Relaxed structures from a DFT study of Ru(EtCp)2 adsorbed on bare TiN(100)

They can include metastable forms and reference structures, such as a clean host or a free molecule. Learned potentials proposed many of the starting structures, and made any amorphous part.

A slab (C14H18N52RuTi52), relaxed in r2SCAN+rVV10 with the first 52 atoms held:
137
Lattice="10.77 0 0 0 10.77 0 0 0 30" pbc="T T F"
N 0 0 5
Ti 2.071 0.414 5
N 4.142 0.828 5
Ti 6.213 1.243 5
N 8.285 1.657 5
Ti 10.356 2.071 5
N 1.657 2.485 5
Ti 3.728 2.9 5
N 5.799 3.314 5
Ti 7.87 3.728 5
N 9.941 4.142 5
Ti 1.243 4.557 5
N 3.314 4.971 5
Ti 5.385 5.385 5
N 7.456 5.799 5
Ti 9.527 6.213 5
N 0.828 6.628 5
Ti 2.9 7.042 5
N 4.971 7.456 5
Ti 7.042 7.87 5
N 9.113 8.285 5
Ti 0.414 8.699 5
N 2.485 9.113 5
Ti 4.557 9.527 5
N 6.628 9.941 5
Ti 8.699 10.356 5
Ti 0 0 7.112
N 2.071 0.414 7.112
Ti 4.142 0.828 7.112
N 6.213 1.243 7.112
Ti 8.285 1.657 7.112
N 10.356 2.071 7.112
Ti 1.657 2.485 7.112
N 3.728 2.9 7.112
Ti 5.799 3.314 7.112
N 7.87 3.728 7.112
Ti 9.941 4.142 7.112
N 1.243 4.557 7.112
Ti 3.314 4.971 7.112
N 5.385 5.385 7.112
Ti 7.456 5.799 7.112
N 9.527 6.213 7.112
Ti 0.828 6.628 7.112
N 2.9 7.042 7.112
Ti 4.971 7.456 7.112
N 7.042 7.87 7.112
Ti 9.113 8.285 7.112
N 0.414 8.699 7.112
Ti 2.485 9.113 7.112
N 4.557 9.527 7.112
Ti 6.628 9.941 7.112
N 8.699 10.356 7.112
N 0 -0.001 9.239
Ti 2.071 0.413 9.222
N 4.143 0.828 9.24
Ti 6.214 1.243 9.219
N 8.284 1.657 9.24
Ti 10.355 2.069 9.222
N 1.657 2.485 9.238
Ti 3.728 2.903 9.221
N 5.798 3.316 9.241
Ti 7.868 3.731 9.224
N 9.941 4.142 9.24
Ti 1.243 4.556 9.222
N 3.314 4.972 9.238
Ti 5.385 5.392 9.236
N 7.455 5.799 9.236
Ti 9.522 6.213 9.223
N 0.828 6.628 9.24
Ti 2.907 7.041 9.228
N 4.971 7.457 9.234
Ti 7.036 7.866 9.228
N 9.113 8.284 9.238
Ti 0.417 8.699 9.223
N 2.486 9.112 9.237
Ti 4.557 9.52 9.221
N 6.628 9.941 9.239
Ti 8.7 10.354 9.221
Ti 4.143 0.825 11.229
Ti 8.284 1.656 11.231
Ti 1.656 2.482 11.228
Ti 5.799 3.31 11.231
Ti 9.943 4.141 11.23
Ti 3.307 4.965 11.234
Ti 7.461 5.798 11.237
Ti 0.826 6.627 11.228
Ti 9.113 8.285 11.228
Ti 2.489 9.115 11.231
Ti 6.627 9.946 11.229
Ti 0 10.768 11.231
Ti 4.97 7.468 11.251
N 2.071 0.414 11.386
N 6.214 1.243 11.385
N 10.356 2.07 11.385
N 3.727 2.896 11.379
N 7.871 3.725 11.386
N 1.24 4.554 11.382
N 5.383 5.38 11.387
N 9.528 6.214 11.386
N 2.893 7.038 11.37
N 7.045 7.874 11.369
N 0.415 8.698 11.389
N 4.558 9.537 11.356
N 8.7 10.355 11.387
H 4.839 6.666 13.47
H 6.904 5.859 13.634
H 3.046 3.528 13.932
H 2.657 8.209 13.891
H 7.843 8.238 13.907
C 4.814 7.599 14.027
H 3.065 5.302 14.05
H 8.55 5.939 14.296
C 3.648 8.396 14.285
C 7.508 6.198 14.488
C 2.921 4.372 14.614
C 7.34 7.693 14.72
C 5.918 8.153 14.761
H 1.887 4.368 14.963
C 4.03 9.452 15.163
H 7.153 5.624 15.347
H 4.931 4.177 15.366
C 5.419 9.299 15.458
H 3.38 10.229 15.538
H 7.839 7.988 15.647
C 3.917 4.285 15.765
Ru 4.336 7.511 16.133
H 6.006 9.943 16.096
H 3.719 3.371 16.34
H 1.781 6.199 16.59
C 3.894 5.458 16.696
C 2.77 6.288 17.013
H 5.991 5.507 17.479
C 4.999 5.933 17.476
C 3.182 7.269 17.966
C 4.564 7.049 18.254
H 2.558 8.037 18.396
H 5.167 7.619 18.943

A slab (C14H18N52RuTi52), relaxed in r2SCAN+rVV10 with the first 52 atoms held:
137
Lattice="10.77 0 0 0 10.77 0 0 0 30" pbc="T T F"
N 0 0 5
Ti 2.071 0.414 5
N 4.142 0.828 5
Ti 6.213 1.243 5
N 8.285 1.657 5
Ti 10.356 2.071 5
N 1.657 2.485 5
Ti 3.728 2.9 5
N 5.799 3.314 5
Ti 7.87 3.728 5
N 9.941 4.142 5
Ti 1.243 4.557 5
N 3.314 4.971 5
Ti 5.385 5.385 5
N 7.456 5.799 5
Ti 9.527 6.213 5
N 0.828 6.628 5
Ti 2.9 7.042 5
N 4.971 7.456 5
Ti 7.042 7.87 5
N 9.113 8.285 5
Ti 0.414 8.699 5
N 2.485 9.113 5
Ti 4.557 9.527 5
N 6.628 9.941 5
Ti 8.699 10.356 5
Ti 0 0 7.112
N 2.071 0.414 7.112
Ti 4.142 0.828 7.112
N 6.213 1.243 7.112
Ti 8.285 1.657 7.112
N 10.356 2.071 7.112
Ti 1.657 2.485 7.112
N 3.728 2.9 7.112
Ti 5.799 3.314 7.112
N 7.87 3.728 7.112
Ti 9.941 4.142 7.112
N 1.243 4.557 7.112
Ti 3.314 4.971 7.112
N 5.385 5.385 7.112
Ti 7.456 5.799 7.112
N 9.527 6.213 7.112
Ti 0.828 6.628 7.112
N 2.9 7.042 7.112
Ti 4.971 7.456 7.112
N 7.042 7.87 7.112
Ti 9.113 8.285 7.112
N 0.414 8.699 7.112
Ti 2.485 9.113 7.112
N 4.557 9.527 7.112
Ti 6.628 9.941 7.112
N 8.699 10.356 7.112
N 0 -0.001 9.241
Ti 2.071 0.414 9.22
N 4.143 0.829 9.24
Ti 6.214 1.243 9.221
N 8.285 1.657 9.242
Ti 10.355 2.071 9.224
N 1.657 2.485 9.238
Ti 3.728 2.903 9.225
N 5.799 3.314 9.239
Ti 7.869 3.732 9.223
N 9.941 4.143 9.238
Ti 1.245 4.556 9.226
N 3.314 4.971 9.237
Ti 5.382 5.385 9.225
N 7.454 5.8 9.23
Ti 9.526 6.216 9.225
N 0.829 6.627 9.235
Ti 2.9 7.038 9.223
N 4.972 7.457 9.239
Ti 7.047 7.87 9.226
N 9.114 8.284 9.237
Ti 0.411 8.697 9.227
N 2.485 9.112 9.241
Ti 4.558 9.527 9.22
N 6.628 9.942 9.24
Ti 8.7 10.351 9.226
Ti 0 -0.001 11.233
Ti 4.142 0.827 11.231
Ti 8.286 1.657 11.234
Ti 1.658 2.482 11.227
Ti 5.8 3.313 11.23
Ti 9.939 4.143 11.23
Ti 3.318 4.97 11.243
Ti 7.446 5.805 11.226
Ti 0.835 6.624 11.225
Ti 4.97 7.46 11.228
Ti 9.113 8.281 11.242
Ti 2.486 9.114 11.231
Ti 6.627 9.943 11.231
N 2.072 0.413 11.384
N 6.214 1.243 11.385
N 10.357 2.07 11.387
N 3.729 2.896 11.383
N 7.869 3.727 11.378
N 1.242 4.554 11.375
N 5.385 5.386 11.378
N 9.529 6.208 11.359
N 2.9 7.045 11.377
N 7.039 7.872 11.38
N 0.417 8.698 11.383
N 4.557 9.529 11.384
N 8.698 10.358 11.389
H 8.051 5.3 13.408
H 9.874 7.455 13.561
H 0.255 3.456 13.75
H 2.985 4.347 13.723
H 3.728 5.97 13.848
H 1.247 6.168 13.824
H 8.457 8.472 13.85
C 3.109 5.23 14.364
C 7.968 5.59 14.446
C 9.237 7.874 14.35
H 10.593 9.531 14.633
C 1.747 5.814 14.736
C 0.24 3.688 14.807
C 8.571 6.737 15.06
H 3.656 4.897 15.249
C 10.069 8.787 15.237
H 6.818 3.866 15.294
C 0.878 4.812 15.424
H 1.878 6.69 15.376
C 7.351 4.79 15.456
H 9.825 1.993 15.666
C 10.384 2.904 15.824
Ru 9.495 4.893 15.813
H 0.044 8.212 15.791
H 9.448 9.32 15.96
C 8.329 6.623 16.468
C 7.58 5.43 16.711
C 0.641 4.709 16.833
C 10.634 3.535 17.08
H 8.653 7.325 17.22
H 1.004 5.401 17.579
H 7.246 5.078 17.675
H 10.298 3.186 18.044

A slab (C14H18N52RuTi52), relaxed in r2SCAN+rVV10 with the first 52 atoms held:
137
Lattice="10.77 0 0 0 10.77 0 0 0 30" pbc="T T F"
N 0 0 5
Ti 2.071 0.414 5
N 4.142 0.828 5
Ti 6.213 1.243 5
N 8.285 1.657 5
Ti 10.356 2.071 5
N 1.657 2.485 5
Ti 3.728 2.9 5
N 5.799 3.314 5
Ti 7.87 3.728 5
N 9.941 4.142 5
Ti 1.243 4.557 5
N 3.314 4.971 5
Ti 5.385 5.385 5
N 7.456 5.799 5
Ti 9.527 6.213 5
N 0.828 6.628 5
Ti 2.9 7.042 5
N 4.971 7.456 5
Ti 7.042 7.87 5
N 9.113 8.285 5
Ti 0.414 8.699 5
N 2.485 9.113 5
Ti 4.557 9.527 5
N 6.628 9.941 5
Ti 8.699 10.356 5
Ti 0 0 7.112
N 2.071 0.414 7.112
Ti 4.142 0.828 7.112
N 6.213 1.243 7.112
Ti 8.285 1.657 7.112
N 10.356 2.071 7.112
Ti 1.657 2.485 7.112
N 3.728 2.9 7.112
Ti 5.799 3.314 7.112
N 7.87 3.728 7.112
Ti 9.941 4.142 7.112
N 1.243 4.557 7.112
Ti 3.314 4.971 7.112
N 5.385 5.385 7.112
Ti 7.456 5.799 7.112
N 9.527 6.213 7.112
Ti 0.828 6.628 7.112
N 2.9 7.042 7.112
Ti 4.971 7.456 7.112
N 7.042 7.87 7.112
Ti 9.113 8.285 7.112
N 0.414 8.699 7.112
Ti 2.485 9.113 7.112
N 4.557 9.527 7.112
Ti 6.628 9.941 7.112
N 8.699 10.356 7.112
N 0 0 9.239
Ti 2.071 0.419 9.223
N 4.142 0.83 9.241
Ti 6.213 1.243 9.223
N 8.286 1.657 9.237
Ti 10.359 2.071 9.227
N 1.657 2.486 9.236
Ti 3.724 2.907 9.234
N 5.798 3.314 9.236
Ti 7.869 3.726 9.221
N 9.943 4.143 9.239
Ti 1.251 4.554 9.229
N 3.314 4.972 9.232
Ti 5.379 5.383 9.227
N 7.456 5.798 9.239
Ti 9.53 6.214 9.22
N 0.829 6.627 9.241
Ti 2.901 7.035 9.224
N 4.971 7.456 9.238
Ti 7.043 7.87 9.222
N 9.114 8.284 9.239
Ti 0.414 8.7 9.22
N 2.486 9.113 9.24
Ti 4.557 9.526 9.221
N 6.627 9.941 9.24
Ti 8.699 10.356 9.223
Ti 4.143 0.823 11.23
Ti 8.287 1.655 11.232
Ti 1.651 2.482 11.239
Ti 5.809 3.312 11.229
Ti 9.942 4.144 11.228
Ti 3.31 4.984 11.249
Ti 7.459 5.8 11.227
Ti 0.828 6.63 11.232
Ti 4.969 7.459 11.23
Ti 9.113 8.283 11.231
Ti 2.486 9.111 11.231
Ti 6.629 9.941 11.231
Ti 0.001 10.766 11.229
N 2.071 0.411 11.382
N 6.216 1.24 11.384
N 10.354 2.07 11.384
N 3.733 2.894 11.377
N 7.873 3.729 11.376
N 1.238 4.557 11.378
N 5.393 5.385 11.371
N 9.528 6.214 11.387
N 2.898 7.05 11.371
N 7.043 7.869 11.388
N 0.414 8.699 11.383
N 4.557 9.528 11.385
N 8.7 10.353 11.384
H 3.668 4.212 13.308
H 2.21 2.531 13.614
H 6.217 2.687 13.783
H 8.652 2.034 13.852
H 5.25 6.294 14.012
C 3.46 4.947 14.083
H 0.6 1.994 14.153
H 0.503 4.415 14.151
H 7.253 4 14.331
C 1.5 2.534 14.452
C 4.337 5.995 14.508
C 6.863 3.017 14.608
C 8.017 2.025 14.748
H 7.652 1.007 14.898
C 1.178 3.958 14.889
C 2.375 4.844 15.018
H 1.994 1.982 15.253
H 4.47 1.558 15.538
H 8.658 2.285 15.593
C 3.8 6.546 15.71
C 6.025 3.137 15.841
H 0.637 3.942 15.84
Ru 4.297 4.433 16.004
C 2.599 5.838 16.021
C 4.877 2.342 16.162
H 4.226 7.357 16.281
C 6.224 4.047 16.93
H 1.957 6.023 16.869
H 7.01 4.786 16.993
C 4.367 2.767 17.426
H 3.507 2.361 17.935
C 5.201 3.824 17.902
H 5.082 4.356 18.833

A slab (C14H18N52RuTi52), relaxed in r2SCAN+rVV10 with the first 52 atoms held:
137
Lattice="10.77 0 0 0 10.77 0 0 0 30" pbc="T T F"
N 0 0 5
Ti 2.071 0.414 5
N 4.142 0.828 5
Ti 6.213 1.243 5
N 8.285 1.657 5
Ti 10.356 2.071 5
N 1.657 2.485 5
Ti 3.728 2.9 5
N 5.799 3.314 5
Ti 7.87 3.728 5
N 9.941 4.142 5
Ti 1.243 4.557 5
N 3.314 4.971 5
Ti 5.385 5.385 5
N 7.456 5.799 5
Ti 9.527 6.213 5
N 0.828 6.628 5
Ti 2.9 7.042 5
N 4.971 7.456 5
Ti 7.042 7.87 5
N 9.113 8.285 5
Ti 0.414 8.699 5
N 2.485 9.113 5
Ti 4.557 9.527 5
N 6.628 9.941 5
Ti 8.699 10.356 5
Ti 0 0 7.112
N 2.071 0.414 7.112
Ti 4.142 0.828 7.112
N 6.213 1.243 7.112
Ti 8.285 1.657 7.112
N 10.356 2.071 7.112
Ti 1.657 2.485 7.112
N 3.728 2.9 7.112
Ti 5.799 3.314 7.112
N 7.87 3.728 7.112
Ti 9.941 4.142 7.112
N 1.243 4.557 7.112
Ti 3.314 4.971 7.112
N 5.385 5.385 7.112
Ti 7.456 5.799 7.112
N 9.527 6.213 7.112
Ti 0.828 6.628 7.112
N 2.9 7.042 7.112
Ti 4.971 7.456 7.112
N 7.042 7.87 7.112
Ti 9.113 8.285 7.112
N 0.414 8.699 7.112
Ti 2.485 9.113 7.112
N 4.557 9.527 7.112
Ti 6.628 9.941 7.112
N 8.699 10.356 7.112
N 0.001 0 9.238
Ti 2.071 0.414 9.222
N 4.144 0.829 9.239
Ti 6.219 1.243 9.227
N 8.285 1.657 9.238
Ti 10.351 2.07 9.225
N 1.657 2.485 9.234
Ti 3.73 2.902 9.223
N 5.8 3.314 9.241
Ti 7.87 3.723 9.227
N 9.941 4.143 9.237
Ti 1.245 4.557 9.221
N 3.314 4.971 9.239
Ti 5.383 5.384 9.225
N 7.456 5.798 9.241
Ti 9.527 6.213 9.22
N 0.828 6.628 9.239
Ti 2.9 7.04 9.224
N 4.971 7.455 9.24
Ti 7.041 7.871 9.221
N 9.112 8.285 9.238
Ti 0.413 8.701 9.222
N 2.486 9.112 9.24
Ti 4.556 9.526 9.222
N 6.628 9.942 9.241
Ti 8.699 10.361 9.228
Ti 0.008 0 11.232
Ti 4.146 0.828 11.229
Ti 8.287 1.655 11.248
Ti 1.658 2.488 11.223
Ti 5.8 3.314 11.233
Ti 9.941 4.148 11.225
Ti 3.311 4.969 11.238
Ti 7.456 5.8 11.232
Ti 0.826 6.631 11.228
Ti 4.971 7.454 11.233
Ti 9.111 8.282 11.228
Ti 2.486 9.111 11.232
Ti 6.626 9.939 11.232
N 2.074 0.413 11.371
N 6.212 1.241 11.384
N 10.364 2.075 11.37
N 3.728 2.897 11.38
N 7.871 3.73 11.385
N 1.241 4.559 11.366
N 5.385 5.384 11.387
N 9.527 6.214 11.385
N 2.897 7.042 11.387
N 7.041 7.869 11.383
N 0.414 8.698 11.384
N 4.556 9.526 11.385
N 8.7 10.354 11.373
H 9.229 1.913 13.532
H 2.351 0.867 13.731
H 9.82 9.899 13.664
H 0.881 3.253 13.754
H 7.6 1.304 13.895
H 3.326 3.864 13.93
H 2.284 5.304 14.022
C 8.525 1.693 14.349
H 7.851 3.743 14.395
C 2.565 4.374 14.528
C 1.343 3.472 14.727
C 9.725 10.174 14.706
C 2.241 1.023 14.797
C 8.208 2.982 15.092
C 9.134 0.615 15.193
H 0.583 4.005 15.305
C 1.697 2.195 15.416
H 3.017 4.635 15.487
H 9.098 3.366 15.596
H 3.021 9.881 15.665
C 2.588 0.088 15.819
H 7.434 2.826 15.846
H 10.561 8.39 15.769
C 10.099 9.364 15.82
Ru 0.444 0.459 15.905
C 9.155 0.543 16.624
C 1.712 1.97 16.83
C 9.745 10.07 17.009
C 2.262 0.675 17.079
H 8.78 1.298 17.298
H 1.373 2.671 17.579
H 2.404 0.22 18.047
H 9.895 9.726 18.021

The free adsorbate (C14H18Ru), relaxed in r2SCAN+rVV10:
33
C14H18Ru
Ru -0.418 0.79 0.507
C 0.692 2.567 -0.082
C 1.172 1.45 -0.84
C 2.587 0.966 -0.882
C 2.73 -0.518 -1.191
C 0.068 0.959 -1.61
C -1.079 1.763 -1.324
C -0.691 2.761 -0.38
H 1.286 3.161 0.596
H 3.133 1.547 -1.637
H 3.061 1.194 0.077
H 2.189 -1.113 -0.453
H 3.778 -0.82 -1.181
H 2.327 -0.762 -2.175
H 0.098 0.127 -2.297
H -2.062 1.641 -1.752
H -1.33 3.525 0.035
C -1.98 -0.442 1.395
C -0.848 -1.27 1.102
C -0.822 -2.487 0.232
C -1.806 -2.444 -0.929
C 0.25 -0.768 1.874
C -0.2 0.357 2.63
C -1.582 0.558 2.334
H -2.969 -0.552 0.977
H 0.195 -2.623 -0.148
H -1.033 -3.367 0.854
H -1.623 -1.565 -1.549
H -2.837 -2.394 -0.575
H -1.714 -3.335 -1.551
H 1.246 -1.185 1.888
H 0.397 0.947 3.309
H -2.214 1.329 2.747

A slab (C14H18N52RuTi52), relaxed in rev-vdW-DF2 with the first 52 atoms held:
137
Lattice="10.7851 0 0 0 10.7851 0 0 0 30.042" pbc="T T F"
N 0 0 5.007
Ti 2.074 0.415 5.007
N 4.148 0.829 5.007
Ti 6.222 1.245 5.007
N 8.297 1.659 5.007
Ti 10.37 2.074 5.007
N 1.659 2.489 5.007
Ti 3.733 2.904 5.007
N 5.807 3.319 5.007
Ti 7.881 3.733 5.007
N 9.955 4.148 5.007
Ti 1.245 4.563 5.007
N 3.319 4.978 5.007
Ti 5.393 5.393 5.007
N 7.466 5.807 5.007
Ti 9.54 6.222 5.007
N 0.829 6.637 5.007
Ti 2.904 7.052 5.007
N 4.978 7.466 5.007
Ti 7.052 7.881 5.007
N 9.126 8.297 5.007
Ti 0.415 8.711 5.007
N 2.489 9.126 5.007
Ti 4.563 9.54 5.007
N 6.637 9.955 5.007
Ti 8.711 10.37 5.007
Ti 0 0 7.122
N 2.074 0.415 7.122
Ti 4.148 0.829 7.122
N 6.222 1.245 7.122
Ti 8.297 1.659 7.122
N 10.37 2.074 7.122
Ti 1.659 2.489 7.122
N 3.733 2.904 7.122
Ti 5.807 3.319 7.122
N 7.881 3.733 7.122
Ti 9.955 4.148 7.122
N 1.245 4.563 7.122
Ti 3.319 4.978 7.122
N 5.393 5.393 7.122
Ti 7.466 5.807 7.122
N 9.54 6.222 7.122
Ti 0.829 6.637 7.122
N 2.904 7.052 7.122
Ti 4.978 7.466 7.122
N 7.052 7.881 7.122
Ti 9.126 8.297 7.122
N 0.415 8.711 7.122
Ti 2.489 9.126 7.122
N 4.563 9.54 7.122
Ti 6.637 9.955 7.122
N 8.711 10.37 7.122
Ti 2.074 0.414 9.232
Ti 6.222 1.245 9.229
Ti 10.37 2.072 9.231
Ti 3.733 2.906 9.23
Ti 7.88 3.735 9.233
Ti 1.245 4.563 9.231
Ti 5.392 5.399 9.244
N 7.465 5.807 9.249
Ti 9.536 6.222 9.232
Ti 2.91 7.052 9.236
N 4.978 7.467 9.247
Ti 7.046 7.878 9.237
Ti 0.417 8.711 9.232
N 2.489 9.126 9.25
Ti 4.563 9.535 9.231
Ti 8.712 10.37 9.23
N 0 -0.001 9.253
N 4.149 0.829 9.253
N 8.296 1.659 9.254
N 1.659 2.488 9.251
N 5.806 3.32 9.254
N 9.955 4.148 9.253
N 3.319 4.979 9.251
N 0.829 6.637 9.253
N 9.125 8.296 9.252
N 6.637 9.955 9.252
Ti 4.148 0.827 11.244
Ti 8.296 1.659 11.246
Ti 1.658 2.486 11.243
Ti 5.807 3.315 11.246
Ti 9.956 4.146 11.245
Ti 3.312 4.972 11.245
Ti 7.471 5.806 11.249
Ti 0.826 6.637 11.243
Ti 9.126 8.297 11.243
Ti 2.491 9.128 11.245
Ti 6.636 9.96 11.243
Ti 0 10.784 11.247
Ti 4.976 7.477 11.264
N 2.074 0.415 11.4
N 6.222 1.245 11.399
N 10.37 2.073 11.399
N 3.732 2.902 11.397
N 7.882 3.731 11.399
N 1.242 4.561 11.396
N 5.391 5.388 11.402
N 9.541 6.223 11.4
N 2.897 7.048 11.386
N 7.054 7.884 11.386
N 0.415 8.71 11.403
N 4.564 9.549 11.375
N 8.711 10.37 11.401
H 4.829 6.662 13.536
H 6.944 5.866 13.711
H 2.625 8.2 13.948
H 7.832 8.27 13.958
H 2.964 3.474 14.122
C 4.796 7.603 14.094
H 3.054 5.259 14.154
C 3.621 8.396 14.345
H 8.58 5.979 14.417
C 7.522 6.228 14.582
C 2.872 4.359 14.767
C 7.331 7.73 14.786
C 5.9 8.176 14.824
H 1.83 4.413 15.116
C 3.996 9.471 15.212
H 7.153 5.658 15.447
H 4.883 4.136 15.534
C 5.392 9.333 15.508
H 3.338 10.256 15.577
H 7.833 8.05 15.714
C 3.864 4.289 15.928
H 5.979 9.997 16.138
Ru 4.323 7.543 16.212
H 3.638 3.396 16.54
C 3.873 5.496 16.822
H 1.752 6.255 16.752
C 2.76 6.346 17.149
H 5.997 5.537 17.563
C 5.003 5.978 17.571
C 3.204 7.343 18.079
C 4.594 7.114 18.341
H 2.592 8.128 18.514
H 5.222 7.692 19.013

A slab (C14H18N52RuTi52), relaxed in vdW-DF2 with the first 52 atoms held:
137
Lattice="11.0371 0 0 0 11.0371 0 0 0 30.744" pbc="T T F"
N 0 0 5.124
Ti 2.122 0.424 5.124
N 4.245 0.849 5.124
Ti 6.367 1.274 5.124
N 8.491 1.698 5.124
Ti 10.613 2.122 5.124
N 1.698 2.547 5.124
Ti 3.821 2.972 5.124
N 5.943 3.396 5.124
Ti 8.065 3.821 5.124
N 10.188 4.245 5.124
Ti 1.274 4.67 5.124
N 3.396 5.094 5.124
Ti 5.519 5.519 5.124
N 7.641 5.943 5.124
Ti 9.763 6.367 5.124
N 0.849 6.792 5.124
Ti 2.972 7.217 5.124
N 5.094 7.641 5.124
Ti 7.217 8.065 5.124
N 9.339 8.491 5.124
Ti 0.424 8.915 5.124
N 2.547 9.339 5.124
Ti 4.67 9.763 5.124
N 6.792 10.188 5.124
Ti 8.915 10.613 5.124
Ti 0 0 7.288
N 2.122 0.424 7.288
Ti 4.245 0.849 7.288
N 6.367 1.274 7.288
Ti 8.491 1.698 7.288
N 10.613 2.122 7.288
Ti 1.698 2.547 7.288
N 3.821 2.972 7.288
Ti 5.943 3.396 7.288
N 8.065 3.821 7.288
Ti 10.188 4.245 7.288
N 1.274 4.67 7.288
Ti 3.396 5.094 7.288
N 5.519 5.519 7.288
Ti 7.641 5.943 7.288
N 9.763 6.367 7.288
Ti 0.849 6.792 7.288
N 2.972 7.217 7.288
Ti 5.094 7.641 7.288
N 7.217 8.065 7.288
Ti 9.339 8.491 7.288
N 0.424 8.915 7.288
Ti 2.547 9.339 7.288
N 4.67 9.763 7.288
Ti 6.792 10.188 7.288
N 8.915 10.613 7.288
Ti 2.123 0.424 9.449
Ti 6.368 1.273 9.447
Ti 10.612 2.121 9.449
Ti 3.821 2.973 9.448
Ti 1.273 4.669 9.449
Ti 9.761 6.368 9.45
Ti 0.427 8.915 9.449
Ti 8.916 10.612 9.448
N 0 -0.001 9.48
N 4.246 0.848 9.481
N 8.49 1.698 9.481
N 1.698 2.546 9.479
N 5.943 3.397 9.481
Ti 8.065 3.821 9.45
N 10.188 4.245 9.48
N 3.396 5.094 9.477
Ti 5.519 5.525 9.46
N 7.641 5.943 9.475
N 0.849 6.792 9.482
Ti 2.978 7.217 9.456
N 5.095 7.641 9.473
Ti 7.211 8.063 9.457
N 9.339 8.49 9.479
N 2.547 9.339 9.477
Ti 4.67 9.757 9.452
N 6.793 10.188 9.48
Ti 4.245 0.846 11.516
Ti 8.491 1.698 11.518
Ti 1.698 2.544 11.514
Ti 5.943 3.392 11.515
Ti 10.191 4.243 11.516
Ti 3.391 5.088 11.512
Ti 7.647 5.939 11.514
Ti 0.847 6.792 11.515
Ti 5.095 7.65 11.529
Ti 9.339 8.491 11.514
Ti 2.548 9.341 11.514
Ti 6.793 10.194 11.515
Ti 0 11.036 11.517
N 2.967 7.214 11.646
N 7.221 8.067 11.647
N 4.67 9.769 11.639
N 2.123 0.424 11.655
N 6.368 1.274 11.655
N 10.613 2.122 11.654
N 3.82 2.97 11.652
N 8.066 3.819 11.654
N 1.274 4.667 11.655
N 5.518 5.514 11.655
N 9.764 6.367 11.655
N 0.425 8.914 11.657
N 8.915 10.612 11.655
H 5.043 6.745 13.977
H 7.263 5.884 14.191
H 8.029 8.311 14.43
H 2.839 8.242 14.452
H 3.353 5.02 14.644
C 5.001 7.638 14.586
H 3.279 3.25 14.664
H 8.853 6.048 14.945
C 3.821 8.417 14.863
C 7.79 6.263 15.075
C 3.169 4.147 15.278
C 7.557 7.775 15.267
C 6.106 8.195 15.331
H 2.131 4.198 15.617
C 4.191 9.467 15.768
H 7.418 5.696 15.931
H 5.177 3.995 16.085
C 5.591 9.328 16.056
H 8.065 8.111 16.176
H 3.535 10.231 16.154
C 4.156 4.115 16.464
H 6.171 9.972 16.699
Ru 4.517 7.46 16.761
H 3.949 3.222 17.069
H 1.971 6.013 17.301
C 4.115 5.329 17.367
C 2.966 6.133 17.702
H 6.221 5.431 18.14
C 5.22 5.834 18.144
C 3.362 7.122 18.666
C 4.759 6.936 18.941
H 2.72 7.862 19.115
H 5.352 7.511 19.634

The free adsorbate (C14H18Ru), relaxed in vdW-DF2:
33
C14H18Ru
Ru -0.436 0.814 0.524
C 0.74 2.623 -0.107
C 1.191 1.497 -0.885
C 2.617 0.997 -0.963
C 2.762 -0.516 -1.225
C 0.064 1.043 -1.66
C -1.066 1.877 -1.357
C -0.646 2.858 -0.396
H 1.354 3.201 0.566
H 3.134 1.543 -1.762
H 3.131 1.257 -0.033
H 2.294 -1.097 -0.427
H 3.817 -0.795 -1.281
H 2.293 -0.805 -2.169
H 0.069 0.227 -2.365
H -2.051 1.791 -1.787
H -1.26 3.637 0.025
C -2.033 -0.482 1.439
C -0.889 -1.309 1.149
C -0.85 -2.551 0.287
C -1.776 -2.516 -0.945
C 0.203 -0.807 1.944
C -0.261 0.315 2.71
C -1.648 0.515 2.397
H -3.02 -0.598 1.018
H 0.182 -2.719 -0.037
H -1.119 -3.416 0.908
H -1.517 -1.683 -1.601
H -2.823 -2.401 -0.653
H -1.692 -3.444 -1.513
H 1.198 -1.225 1.973
H 0.322 0.893 3.408
H -2.289 1.273 2.816
